Relaxed structures from a DFT study of F at the coherent interface of W(001) with TiN(001)

They can include metastable forms and reference structures, such as a clean host or a free molecule. Learned potentials proposed many of the starting structures, and made any amorphous part.

A periodic cell (128 W atoms), relaxed in r2SCAN:
128
Lattice="12.676 0 0 0 12.676 0 0 0 12.676" pbc="T T T"
W 0 0 0
W 3.168 0 0
W 6.338 0 0.001
W 9.507 0 0
W 0 3.169 0.001
W 3.169 3.169 0.001
W 6.338 3.169 0.001
W 9.507 3.169 0.001
W 0 6.338 0.001
W 3.168 6.338 0.001
W 6.337 6.338 0
W 9.507 6.338 0
W 0 9.507 0
W 3.169 9.507 0
W 6.338 9.507 0
W 9.507 9.507 0
W 1.584 1.584 1.585
W 4.753 1.584 1.585
W 7.922 1.584 1.585
W 11.091 1.584 1.585
W 1.584 4.753 1.585
W 4.753 4.753 1.585
W 7.922 4.754 1.585
W 11.091 4.753 1.585
W 1.584 7.922 1.585
W 4.753 7.922 1.585
W 7.922 7.922 1.585
W 11.091 7.923 1.585
W 1.584 11.092 1.585
W 4.753 11.091 1.585
W 7.922 11.091 1.585
W 11.091 11.092 1.585
W 0 0 3.17
W 3.169 0 3.17
W 6.338 0 3.169
W 9.507 0 3.169
W 0 3.169 3.17
W 3.169 3.169 3.17
W 6.338 3.169 3.169
W 9.507 3.169 3.17
W 0 6.338 3.17
W 3.169 6.338 3.169
W 6.338 6.338 3.169
W 9.507 6.338 3.169
W 0 9.507 3.169
W 3.169 9.507 3.169
W 6.338 9.507 3.169
W 9.507 9.507 3.17
W 1.584 1.584 4.754
W 4.753 1.584 4.754
W 7.922 1.585 4.754
W 11.091 1.585 4.754
W 1.584 4.754 4.754
W 4.753 4.753 4.754
W 7.922 4.753 4.754
W 11.091 4.754 4.754
W 1.584 7.922 4.754
W 4.753 7.922 4.754
W 7.922 7.922 4.754
W 11.091 7.922 4.754
W 1.584 11.092 4.754
W 4.753 11.092 4.754
W 7.922 11.092 4.754
W 11.091 11.091 4.754
W 0 0 6.339
W 3.169 0 6.339
W 6.338 0 6.339
W 9.507 0 6.338
W 0 3.169 6.339
W 3.169 3.169 6.338
W 6.338 3.169 6.338
W 9.507 3.169 6.339
W 0 6.338 6.338
W 3.169 6.338 6.338
W 6.338 6.338 6.338
W 9.507 6.338 6.338
W 0 9.507 6.338
W 3.169 9.507 6.339
W 6.338 9.507 6.338
W 9.507 9.507 6.338
W 1.584 1.585 7.923
W 4.753 1.584 7.923
W 7.922 1.585 7.923
W 11.091 1.585 7.923
W 1.584 4.754 7.923
W 4.753 4.753 7.923
W 7.922 4.753 7.923
W 11.091 4.754 7.923
W 1.584 7.922 7.923
W 4.753 7.922 7.923
W 7.922 7.923 7.923
W 11.091 7.923 7.923
W 1.584 11.091 7.923
W 4.753 11.092 7.923
W 7.922 11.092 7.923
W 11.091 11.092 7.923
W 0 0 9.508
W 3.169 0 9.507
W 6.338 0 9.508
W 9.507 0 9.507
W 0 3.169 9.508
W 3.169 3.169 9.508
W 6.338 3.169 9.508
W 9.507 3.169 9.508
W 0 6.338 9.508
W 3.169 6.338 9.508
W 6.337 6.338 9.507
W 9.507 6.338 9.507
W 0 9.507 9.507
W 3.169 9.507 9.508
W 6.338 9.507 9.507
W 9.507 9.507 9.507
W 1.584 1.584 11.092
W 4.753 1.584 11.092
W 7.922 1.585 11.092
W 11.091 1.585 11.092
W 1.584 4.753 11.092
W 4.753 4.753 11.092
W 7.922 4.754 11.092
W 11.091 4.754 11.092
W 1.584 7.922 11.092
W 4.753 7.922 11.092
W 7.922 7.923 11.092
W 11.091 7.923 11.092
W 1.584 11.091 11.092
W 4.753 11.091 11.092
W 7.922 11.091 11.092
W 11.091 11.092 11.092

A periodic cell (1 F and 127 W atoms), relaxed in r2SCAN:
128
Lattice="12.676 0 0 0 12.676 0 0 0 12.676" pbc="T T T"
W 3.182 0.025 -0.001
W 6.339 0.004 0
W 9.497 0.023 0
W 0.002 3.13 0
W 3.166 3.169 0
W 6.339 3.176 0
W 9.513 3.168 0
W 0.001 6.32 0
W 3.17 6.343 0
W 6.339 6.341 0
W 9.508 6.342 0
W 0 9.436 0
W 3.166 9.526 0
W 6.339 9.511 0
W 9.511 9.526 0
W 1.578 1.568 1.578
W 4.762 1.592 1.587
W 7.916 1.591 1.587
W 11.099 1.569 1.577
W 1.584 4.757 1.583
W 4.752 4.756 1.582
W 7.925 4.756 1.582
W 11.094 4.757 1.582
W 1.584 7.927 1.583
W 4.753 7.928 1.582
W 7.925 7.928 1.582
W 11.094 7.927 1.583
W 1.617 11.133 1.616
W 4.763 11.096 1.585
W 7.914 11.095 1.585
W 11.059 11.13 1.618
W 0 0.024 3.18
W 3.168 0.003 3.167
W 6.339 0.006 3.172
W 9.51 0.002 3.167
W 0.001 3.169 3.164
W 3.162 3.162 3.161
W 6.339 3.178 3.171
W 9.516 3.162 3.161
W 0.001 6.342 3.169
W 3.17 6.339 3.169
W 6.339 6.342 3.168
W 9.508 6.339 3.169
W 0.001 9.526 3.165
W 3.165 9.518 3.164
W 6.339 9.509 3.172
W 9.514 9.518 3.164
W 1.588 1.591 4.76
W 4.755 1.591 4.754
W 7.923 1.591 4.754
W 11.09 1.592 4.761
W 1.584 4.757 4.751
W 4.754 4.757 4.752
W 7.926 4.757 4.752
W 11.095 4.756 4.751
W 1.583 7.928 4.751
W 4.754 7.925 4.753
W 7.924 7.925 4.753
W 11.095 7.928 4.752
W 1.586 11.096 4.762
W 4.755 11.097 4.754
W 7.923 11.097 4.754
W 11.092 11.095 4.762
W 0.001 0.004 6.338
W 3.174 0.006 6.338
W 6.339 0.003 6.338
W 9.505 0.006 6.337
W 0.001 3.176 6.338
W 3.172 3.178 6.338
W 6.339 3.171 6.338
W 9.506 3.178 6.338
W 0.001 6.341 6.338
W 3.169 6.342 6.338
W 6.339 6.338 6.338
W 9.509 6.343 6.338
W 0.001 9.511 6.338
W 3.174 9.51 6.338
W 6.34 9.504 6.338
W 9.505 9.509 6.338
W 1.589 1.592 7.915
W 4.755 1.591 7.922
W 7.924 1.591 7.922
W 11.091 1.591 7.915
W 1.583 4.756 7.925
W 4.753 4.758 7.924
W 7.926 4.757 7.923
W 11.095 4.756 7.924
W 1.583 7.928 7.924
W 4.754 7.925 7.923
W 7.924 7.925 7.923
W 11.095 7.928 7.924
W 1.586 11.096 7.914
W 4.755 11.098 7.921
W 7.923 11.097 7.922
W 11.092 11.096 7.913
W 0.002 0.024 9.496
W 3.168 0.002 9.509
W 6.34 0.006 9.504
W 9.51 0.003 9.508
W 0.001 3.169 9.511
W 3.163 3.162 9.514
W 6.339 3.178 9.505
W 9.516 3.163 9.514
W 0.002 6.342 9.507
W 3.171 6.339 9.507
W 6.34 6.343 9.508
W 9.508 6.339 9.507
W 0.001 9.526 9.51
W 3.165 9.518 9.512
W 6.34 9.51 9.504
W 9.514 9.518 9.512
W 1.58 1.57 11.098
W 4.763 1.591 11.088
W 7.917 1.592 11.089
W 11.099 1.567 11.098
W 1.584 4.757 11.093
W 4.753 4.756 11.094
W 7.926 4.756 11.093
W 11.094 4.756 11.092
W 1.584 7.928 11.093
W 4.753 7.928 11.094
W 7.926 7.928 11.093
W 11.094 7.927 11.093
W 1.619 11.131 11.06
W 4.764 11.095 11.09
W 7.915 11.096 11.09
W 11.062 11.133 11.059
F 0.003 11.623 12.674

A periodic cell (1 F and 128 W atoms), relaxed in r2SCAN:
129
Lattice="12.676 0 0 0 12.676 0 0 0 12.676" pbc="T T T"
W 6.338 3.178 0
W 9.494 3.178 0
W 3.165 6.344 -0.001
W 9.497 6.344 0
W 12.666 6.344 0
W 6.338 9.509 0
W 9.495 9.509 -0.001
F 1.582 0.008 0.799
W 4.753 1.598 1.592
W 7.916 1.593 1.586
W 11.078 1.597 1.592
W 1.578 4.795 1.59
W 4.751 4.765 1.586
W 7.916 4.763 1.587
W 11.081 4.766 1.585
W 1.578 7.894 1.589
W 4.751 7.922 1.585
W 7.916 7.926 1.586
W 11.08 7.922 1.585
W 4.753 11.09 1.592
W 7.916 11.095 1.586
W 11.077 11.09 1.592
W 1.578 1.813 1.692
W 1.575 10.877 1.69
W 3.183 0.006 3.217
W 6.338 0.006 3.166
W 9.494 0.006 3.167
W 12.649 0.005 3.217
W 3.175 3.208 3.196
W 6.332 3.178 3.172
W 9.499 3.178 3.172
W 12.656 3.207 3.196
W 3.168 6.344 3.179
W 6.335 6.344 3.17
W 9.496 6.344 3.171
W 12.663 6.344 3.179
W 3.176 9.481 3.195
W 6.333 9.51 3.172
W 9.498 9.509 3.172
W 12.656 9.481 3.196
W 1.577 1.593 4.778
W 4.751 1.591 4.759
W 7.916 1.591 4.753
W 11.08 1.592 4.76
W 1.578 4.772 4.771
W 4.756 4.765 4.765
W 7.916 4.76 4.755
W 11.075 4.765 4.765
W 1.577 7.917 4.771
W 4.755 7.924 4.765
W 7.916 7.927 4.755
W 11.074 7.923 4.765
W 1.578 11.095 4.778
W 4.751 11.096 4.759
W 7.916 11.096 4.753
W 11.08 11.096 4.759
W 3.162 0.006 6.343
W 6.333 0.006 6.334
W 9.499 0.006 6.335
W 12.669 0.006 6.343
W 3.166 3.18 6.344
W 6.334 3.177 6.336
W 9.497 3.177 6.336
W 12.665 3.179 6.344
W 3.165 6.344 6.347
W 6.334 6.344 6.34
W 9.498 6.344 6.34
W 12.666 6.344 6.347
W 3.166 9.508 6.343
W 6.334 9.511 6.336
W 9.497 9.511 6.337
W 12.665 9.508 6.344
W 1.578 1.591 7.918
W 4.752 1.595 7.917
W 7.916 1.593 7.914
W 11.08 1.593 7.918
W 1.578 4.761 7.927
W 4.748 4.762 7.925
W 7.916 4.761 7.922
W 11.083 4.762 7.925
W 1.578 7.927 7.927
W 4.748 7.926 7.925
W 7.915 7.927 7.921
W 11.083 7.926 7.925
W 1.578 11.097 7.919
W 4.752 11.094 7.917
W 7.916 11.094 7.914
W 11.08 11.094 7.918
W 3.166 0.006 9.482
W 6.343 0.006 9.49
W 9.488 0.006 9.491
W 12.666 0.006 9.483
W 3.164 3.18 9.502
W 6.338 3.186 9.496
W 9.495 3.184 9.496
W 12.667 3.179 9.502
W 3.164 6.343 9.509
W 6.333 6.344 9.506
W 9.5 6.344 9.507
W 12.668 6.344 9.509
W 3.164 9.508 9.501
W 6.337 9.503 9.496
W 9.495 9.503 9.497
W 12.668 9.508 9.503
W 1.579 1.609 11.044
W 1.578 11.078 11.044
W 4.779 1.603 11.065
W 7.916 1.596 11.082
W 11.054 1.602 11.066
W 1.578 4.766 11.095
W 4.75 4.76 11.089
W 7.915 4.763 11.091
W 11.082 4.76 11.089
W 1.578 7.922 11.095
W 4.751 7.928 11.089
W 7.916 7.925 11.091
W 11.081 7.928 11.089
W 4.778 11.085 11.065
W 7.916 11.092 11.082
W 11.054 11.086 11.065
W 3.382 0.007 12.569
W 12.454 0.004 12.572
W 6.367 0.006 12.672
W 9.466 0.006 12.672
W 3.17 3.182 12.67
W 12.662 3.182 12.671
W 6.334 6.344 12.674
W 3.17 9.507 12.67
W 12.662 9.505 12.671

A periodic cell (1 F and 127 W atoms), relaxed in r2SCAN:
128
Lattice="12.676 0 0 0 12.676 0 0 0 12.676" pbc="T T T"
W 1.563 1.588 1.572
W 4.751 1.593 1.577
W 7.922 1.592 1.577
W 11.126 1.628 1.61
W 1.586 4.771 1.581
W 4.751 4.76 1.576
W 7.922 4.761 1.576
W 11.09 4.772 1.578
W 1.587 7.925 1.581
W 4.752 7.935 1.576
W 7.923 7.934 1.575
W 11.09 7.923 1.579
W 1.563 11.108 1.572
W 4.751 11.102 1.577
W 7.922 11.102 1.577
W 11.126 11.066 1.611
W 0.019 0.009 3.174
W 3.164 0.009 3.158
W 6.337 0.009 3.162
W 9.521 0.009 3.158
W 3.157 3.171 3.156
W 6.333 3.178 3.163
W 9.512 3.173 3.158
W 12.674 3.177 3.161
W 0.001 6.347 3.166
W 3.173 6.348 3.164
W 6.337 6.348 3.162
W 9.504 6.347 3.165
W 3.157 9.524 3.156
W 6.333 9.516 3.163
W 9.513 9.522 3.158
W 12.673 9.518 3.161
W 4.751 1.591 4.745
W 7.923 1.591 4.745
W 1.586 4.764 4.747
W 4.753 4.761 4.745
W 7.92 4.762 4.747
W 11.092 4.764 4.748
W 1.586 7.932 4.747
W 4.752 7.934 4.746
W 7.92 7.933 4.747
W 11.091 7.931 4.748
W 4.751 11.104 4.745
W 7.923 11.103 4.745
W 1.586 1.597 4.755
W 11.09 1.595 4.756
W 1.587 11.099 4.755
W 11.09 11.1 4.756
W -0.001 0.01 6.332
W 3.17 0.01 6.332
W 6.336 0.009 6.332
W 9.505 0.009 6.331
W 0.001 3.182 6.332
W 3.173 3.18 6.332
W 6.338 3.177 6.332
W 9.504 3.181 6.332
W 3.166 6.347 6.331
W 6.333 6.347 6.332
W 9.497 6.348 6.332
W 12.674 6.347 6.332
W 0.001 9.512 6.332
W 3.174 9.514 6.332
W 6.338 9.518 6.332
W 9.505 9.514 6.332
W 1.587 1.597 7.909
W 4.752 1.591 7.919
W 7.924 1.591 7.918
W 11.091 1.595 7.908
W 1.586 4.763 7.916
W 4.753 4.762 7.918
W 7.92 4.762 7.916
W 11.092 4.764 7.916
W 1.586 7.932 7.916
W 4.752 7.934 7.917
W 7.92 7.933 7.917
W 11.092 7.931 7.916
W 1.587 11.099 7.909
W 4.751 11.104 7.918
W 7.923 11.104 7.918
W 11.091 11.1 7.907
W 0.02 0.009 9.49
W 3.164 0.01 9.505
W 6.338 0.009 9.501
W 9.521 0.009 9.505
W 3.156 3.171 9.508
W 6.334 3.179 9.5
W 9.512 3.173 9.506
W 12.673 3.177 9.502
W 0.002 6.348 9.497
W 3.173 6.347 9.499
W 6.338 6.348 9.502
W 9.505 6.347 9.498
W 3.157 9.524 9.508
W 6.334 9.516 9.5
W 9.512 9.522 9.507
W 12.674 9.518 9.502
W 1.565 1.59 11.091
W 4.752 1.593 11.086
W 7.923 1.592 11.086
W 11.128 1.624 11.053
W 1.587 4.771 11.083
W 4.751 4.761 11.088
W 7.923 4.76 11.087
W 11.091 4.771 11.085
W 1.586 7.925 11.083
W 4.751 7.935 11.087
W 7.922 7.934 11.087
W 11.091 7.923 11.085
W 1.565 11.107 11.093
W 4.752 11.103 11.086
W 7.923 11.103 11.087
W 11.128 11.068 11.051
W 3.123 0.01 12.669
W 6.314 0.009 12.67
W 9.434 0.009 12.669
F 11.622 0.013 12.669
W 0.02 3.192 12.67
W 3.165 3.174 12.669
W 6.337 3.177 12.67
W 9.521 3.174 12.67
W -0.001 6.347 12.67
W 3.171 6.348 12.67
W 6.336 6.348 12.67
W 9.505 6.347 12.67
W 0.018 9.503 12.67
W 3.164 9.522 12.67
W 6.338 9.518 12.67
W 9.521 9.52 12.67

A periodic cell (1 F, 32 N, 32 Ti and 72 W atoms), relaxed in r2SCAN with the first 24 atoms held:
137
Lattice="6.3378 6.3378 0 -6.3378 6.3378 0 0 0 23.6875" pbc="T T T"
N 0.097 3.07 18.941
N 3.07 3.267 18.941
N -3.072 6.239 18.941
N 3.266 6.239 18.941
N -0.099 6.436 18.941
N 6.238 6.436 18.941
N 0.097 9.408 18.941
N 3.07 9.604 18.941
Ti 1.495 1.672 19.006
Ti 1.671 4.665 19.006
Ti -1.674 4.841 19.006
Ti 4.664 4.841 19.006
Ti -1.498 7.834 19.006
Ti 4.84 7.834 19.006
Ti 1.495 8.01 19.006
Ti 1.671 11.003 19.006
W -1.368 4.535 21.983
W 1.366 4.97 21.983
W -4.537 7.704 21.983
W 1.801 7.704 21.983
W -1.803 8.139 21.983
W 4.535 8.139 21.983
W -1.368 10.873 21.983
W 1.366 11.308 21.983
W -1.58 4.746 1.41
W 1.575 4.758 1.41
W -4.748 7.915 1.41
W -1.593 7.927 1.41
W 1.589 7.915 1.41
W 4.745 7.928 1.409
W -1.58 11.083 1.409
W 1.576 11.096 1.41
W -0.002 3.168 2.988
W 3.167 3.168 2.988
W -3.17 6.337 2.988
W -0.003 6.337 2.988
W 3.166 6.337 2.988
W 6.336 6.337 2.988
W -0.002 9.506 2.988
W 3.167 9.505 2.988
W -1.585 4.749 4.567
W -4.756 4.755 4.567
W 1.579 4.755 4.567
W -4.752 7.92 4.567
W -1.588 7.926 4.567
W 1.584 7.92 4.567
W 4.75 7.923 4.567
W -1.585 11.089 4.567
W -0.001 3.165 6.155
W 3.166 3.172 6.155
W -6.336 6.338 6.155
W -3.166 6.337 6.155
W -0.007 6.338 6.155
W 3.163 6.337 6.155
W -0.001 9.509 6.155
W 3.166 9.504 6.155
W -1.587 4.748 7.725
W -4.749 4.755 7.718
W 1.576 4.755 7.718
W 4.751 4.759 7.718
W -4.749 7.919 7.718
W -1.586 7.927 7.725
W 1.576 7.919 7.717
W 4.751 7.915 7.719
W 0.007 3.149 9.335
W 3.158 3.188 9.335
W -6.33 6.338 9.341
W -3.158 6.338 9.32
W -0.015 6.337 9.321
W 3.157 6.337 9.341
W 0.007 9.526 9.334
W 3.158 9.487 9.334
W -4.736 4.762 10.84
W 1.56 4.761 10.843
W 4.752 4.774 10.843
W -4.733 7.914 10.843
W 1.563 7.913 10.841
W 4.75 7.901 10.843
W -1.586 4.564 10.865
W -1.588 8.111 10.864
F -1.587 6.338 11.988
Ti 0.03 3.079 12.774
Ti 3.136 3.257 12.77
Ti -3.43 6.324 12.827
Ti 3.2 6.331 12.76
Ti 6.306 6.342 12.756
Ti 0.257 6.35 12.824
Ti 3.133 9.426 12.77
Ti 0.032 9.588 12.773
N -1.593 4.331 12.901
N 1.588 4.762 12.893
N 4.752 4.808 12.881
N -4.761 7.913 12.893
N 1.589 7.918 12.891
N 4.752 7.867 12.881
N -1.577 8.345 12.902
N 1.578 11.095 12.891
Ti -1.596 4.603 14.829
N -3.175 6.332 14.825
N 0.003 6.344 14.826
Ti -1.573 8.069 14.829
Ti 1.552 1.602 14.884
N 0.018 3.133 14.886
N 3.148 3.204 14.886
Ti 1.614 4.735 14.883
Ti 4.748 4.806 14.868
N 3.183 6.331 14.883
N 6.32 6.343 14.884
Ti 1.62 7.946 14.883
Ti 4.757 7.867 14.867
N 0.024 9.532 14.885
N 3.142 9.482 14.886
Ti 1.546 11.063 14.883
Ti -0.023 6.296 16.934
Ti -3.147 6.378 16.933
Ti -3.101 3.132 16.972
Ti -0.053 3.221 16.973
N -1.565 4.728 16.96
N 1.548 4.782 16.976
Ti -6.29 6.293 16.98
Ti 3.122 6.381 16.98
N -4.72 7.893 16.977
N -1.606 7.947 16.96
N 1.615 7.892 16.978
N 4.724 7.942 16.976
Ti -3.12 9.452 16.972
Ti -0.071 9.541 16.973
N -1.558 11.072 16.977
N 1.551 11.121 16.978
W 0.032 3.134 23.509
W 3.134 3.202 23.509
W -3.137 6.303 23.51
W 3.2 6.303 23.509
W -0.036 6.371 23.51
W 6.303 6.37 23.509
W 0.031 9.472 23.509
W 3.134 9.539 23.509

A periodic cell (1 F, 32 N, 32 Ti and 72 W atoms), relaxed in r2SCAN with the first 24 atoms held:
137
Lattice="6.3378 6.3378 0 -6.3378 6.3378 0 0 0 23.6875" pbc="T T T"
N 0.097 3.07 18.941
N 3.07 3.267 18.941
N -3.072 6.239 18.941
N 3.266 6.239 18.941
N -0.099 6.436 18.941
N 6.238 6.436 18.941
N 0.097 9.408 18.941
N 3.07 9.604 18.941
Ti 1.495 1.672 19.006
Ti 1.671 4.665 19.006
Ti -1.674 4.841 19.006
Ti 4.664 4.841 19.006
Ti -1.498 7.834 19.006
Ti 4.84 7.834 19.006
Ti 1.495 8.01 19.006
Ti 1.671 11.003 19.006
W -1.368 4.535 21.983
W 1.366 4.97 21.983
W -4.537 7.704 21.983
W 1.801 7.704 21.983
W -1.803 8.139 21.983
W 4.535 8.139 21.983
W -1.368 10.873 21.983
W 1.366 11.308 21.983
W -1.587 4.745 1.407
W 1.568 4.758 1.406
W -4.756 7.915 1.406
W -1.601 7.927 1.407
W 1.582 7.913 1.406
W 4.737 7.928 1.406
W -1.587 11.083 1.407
W 1.568 11.096 1.407
W -0.015 3.168 2.983
W 3.155 3.168 2.984
W -3.182 6.337 2.983
W -0.013 6.336 2.984
W 3.155 6.337 2.983
W 6.324 6.336 2.984
W -0.013 9.505 2.985
W 3.156 9.505 2.983
W 1.571 1.581 4.562
W -1.6 4.752 4.561
W 1.567 4.756 4.562
W 4.74 4.75 4.562
W -1.602 7.924 4.562
W 1.571 7.92 4.561
W 4.733 7.923 4.561
W 1.567 11.093 4.561
W -0.024 3.168 6.139
W 3.147 3.169 6.146
W -3.187 6.337 6.146
W -0.022 6.339 6.15
W 3.152 6.337 6.146
W 6.316 6.337 6.15
W -0.017 9.506 6.147
W 3.146 9.507 6.148
W 1.556 1.595 7.708
W 1.557 4.742 7.709
W 4.735 4.747 7.714
W -1.609 4.757 7.718
W -1.602 7.928 7.715
W 1.561 7.923 7.711
W 4.729 7.919 7.718
W 1.562 11.089 7.711
W -0.027 3.17 9.259
W 3.148 3.169 9.335
W -0.023 6.348 9.332
W 3.117 6.304 9.313
W 6.315 6.328 9.332
W -3.221 6.373 9.313
W -0.018 9.508 9.343
W 3.136 9.507 9.33
W 1.596 4.77 10.827
W -1.687 4.971 10.848
W 4.652 7.704 10.848
W -4.743 7.907 10.827
W 1.574 7.928 10.848
W 1.573 11.085 10.848
W -1.594 7.934 10.856
W -1.594 11.079 10.856
F -0.792 3.169 11.316
Ti 3.17 3.174 12.766
Ti 3.149 6.281 12.778
Ti -3.191 6.379 12.778
Ti 0.003 6.358 12.775
Ti 0.001 9.5 12.753
Ti 3.089 9.515 12.796
Ti 0.002 12.665 12.775
N 1.605 4.767 12.886
N -1.65 4.852 12.878
N 4.69 7.821 12.876
N -4.732 7.902 12.883
N -1.576 7.934 12.883
N 1.573 7.924 12.88
N -1.579 11.078 12.883
N 1.573 11.09 12.879
Ti 0.294 3.164 12.97
Ti -1.657 4.829 14.845
Ti 4.689 7.848 14.844
N 0.069 3.157 14.896
Ti 1.651 4.808 14.894
N -3.163 6.338 14.877
N 3.178 6.325 14.879
N 6.334 6.333 14.873
N -0.003 6.351 14.875
Ti -4.691 7.863 14.892
Ti -1.558 7.947 14.855
Ti 1.566 7.944 14.856
N -3.151 9.512 14.884
N 0.006 9.501 14.874
N 3.159 9.513 14.865
Ti -1.567 11.068 14.856
Ti 1.564 11.066 14.855
Ti -3.096 3.138 16.958
Ti -0.055 3.201 16.951
N -1.562 4.734 16.965
N 1.557 4.795 16.982
Ti 0.017 6.28 16.963
Ti -3.2 6.375 16.977
Ti 3.133 6.399 16.976
N -4.717 7.886 16.982
N 1.614 7.896 16.974
N 4.725 7.945 16.968
N -1.607 7.951 16.973
Ti -3.111 9.455 16.97
Ti -0.048 9.551 16.979
N -1.551 11.059 16.975
N 1.552 11.12 16.973
Ti 0.035 12.637 16.964
W 0.028 3.133 23.508
W 3.128 3.201 23.507
W -3.142 6.303 23.508
W 3.197 6.303 23.508
W -0.04 6.369 23.507
W 6.298 6.371 23.508
W 0.028 9.471 23.508
W 3.129 9.539 23.508

A periodic cell (1 F, 32 N, 32 Ti and 72 W atoms), relaxed in r2SCAN with the first 24 atoms held:
137
Lattice="6.3378 6.3378 0 -6.3378 6.3378 0 0 0 23.6875" pbc="T T T"
N 0.097 3.07 18.941
N 3.07 3.267 18.941
N -3.072 6.239 18.941
N 3.266 6.239 18.941
N -0.099 6.436 18.941
N 6.238 6.436 18.941
N 0.097 9.408 18.941
N 3.07 9.604 18.941
Ti 1.495 1.672 19.006
Ti 1.671 4.665 19.006
Ti -1.674 4.841 19.006
Ti 4.664 4.841 19.006
Ti -1.498 7.834 19.006
Ti 4.84 7.834 19.006
Ti 1.495 8.01 19.006
Ti 1.671 11.003 19.006
W -1.368 4.535 21.983
W 1.366 4.97 21.983
W -4.537 7.704 21.983
W 1.801 7.704 21.983
W -1.803 8.139 21.983
W 4.535 8.139 21.983
W -1.368 10.873 21.983
W 1.366 11.308 21.983
W -1.593 1.598 1.406
W -4.762 4.767 1.406
W -1.579 4.753 1.407
W 1.577 4.766 1.407
W -4.748 7.922 1.406
W -1.593 7.935 1.407
W 1.59 7.922 1.407
W -1.579 11.092 1.406
W -0.001 0.012 2.983
W -3.17 3.18 2.983
W -0.001 3.179 2.983
W 3.168 3.18 2.983
W -3.17 6.348 2.984
W -0.001 6.347 2.984
W 3.168 6.348 2.984
W -0.001 9.517 2.984
W -1.588 1.602 4.56
W 1.587 1.597 4.56
W -4.756 4.769 4.562
W -1.583 4.764 4.561
W 1.582 4.768 4.561
W 4.753 4.764 4.562
W -1.587 7.937 4.561
W 1.585 7.932 4.561
W -0.001 0.023 6.139
W -3.17 3.185 6.145
W 0 3.188 6.148
W 3.168 3.184 6.145
W -3.169 6.355 6.149
W -0.001 6.353 6.147
W 3.168 6.356 6.149
W 0 9.525 6.145
W -1.588 1.606 7.717
W 1.586 1.606 7.717
W -4.765 4.779 7.709
W -1.584 4.773 7.711
W 1.583 4.773 7.712
W 4.764 4.778 7.708
W -1.579 7.937 7.714
W 1.577 7.937 7.713
W 0 0.025 9.261
W -3.203 3.217 9.314
W -0.001 3.199 9.329
W 3.203 3.217 9.312
W -3.159 6.358 9.332
W 0 6.352 9.344
W 3.158 6.359 9.33
W -0.001 9.525 9.333
W -1.578 4.759 10.849
W 1.577 4.763 10.848
W -4.531 8.019 10.848
W 4.533 8.019 10.847
W -1.6 11.074 10.826
W 1.597 11.076 10.826
W -1.573 7.929 10.856
W 1.573 7.928 10.856
F 0.006 0.801 11.32
Ti -0.007 6.349 12.75
Ti 0.011 3.231 12.799
Ti -3.149 6.323 12.775
Ti 3.161 6.32 12.778
Ti -3.123 9.535 12.774
Ti 0.003 9.488 12.771
Ti 3.112 9.532 12.776
N -1.586 4.761 12.878
N 1.583 4.761 12.877
N -1.573 7.909 12.886
N 1.57 7.912 12.885
N -4.651 7.993 12.876
N 4.651 7.978 12.874
N -1.607 11.063 12.887
N 1.596 11.068 12.884
Ti -0.021 12.378 12.964
Ti -4.686 7.988 14.843
Ti 4.691 7.977 14.839
N 0.004 3.166 14.862
N 3.162 3.172 14.88
Ti -4.69 4.705 14.89
Ti 4.679 4.696 14.896
Ti -1.565 4.767 14.855
Ti 1.563 4.767 14.854
N -3.159 6.327 14.874
N -0.007 6.341 14.875
N 3.165 6.322 14.877
Ti -1.562 7.885 14.859
Ti 1.557 7.895 14.858
N 0.004 9.472 14.884
N 3.161 9.507 14.878
N -0.008 12.627 14.889
Ti -3.127 3.126 16.973
Ti -0.053 3.166 16.956
N -1.551 4.721 16.973
N 1.548 4.787 16.975
Ti 0.044 6.282 16.98
Ti -3.229 6.38 16.966
Ti 3.138 6.401 16.964
N -4.728 7.896 16.968
N -1.613 7.945 16.975
N 1.61 7.888 16.974
N 4.722 7.949 16.967
Ti -3.119 9.449 16.975
Ti -0.037 9.55 16.967
N -1.562 11.053 16.98
N 1.563 11.111 16.978
Ti 0.039 12.634 16.952
W -0.036 0.037 23.506
W 0.033 3.138 23.509
W -3.205 3.206 23.506
W 3.134 3.206 23.506
W -3.137 6.307 23.508
W 3.202 6.307 23.508
W -0.035 6.375 23.506
W 0.033 9.476 23.508
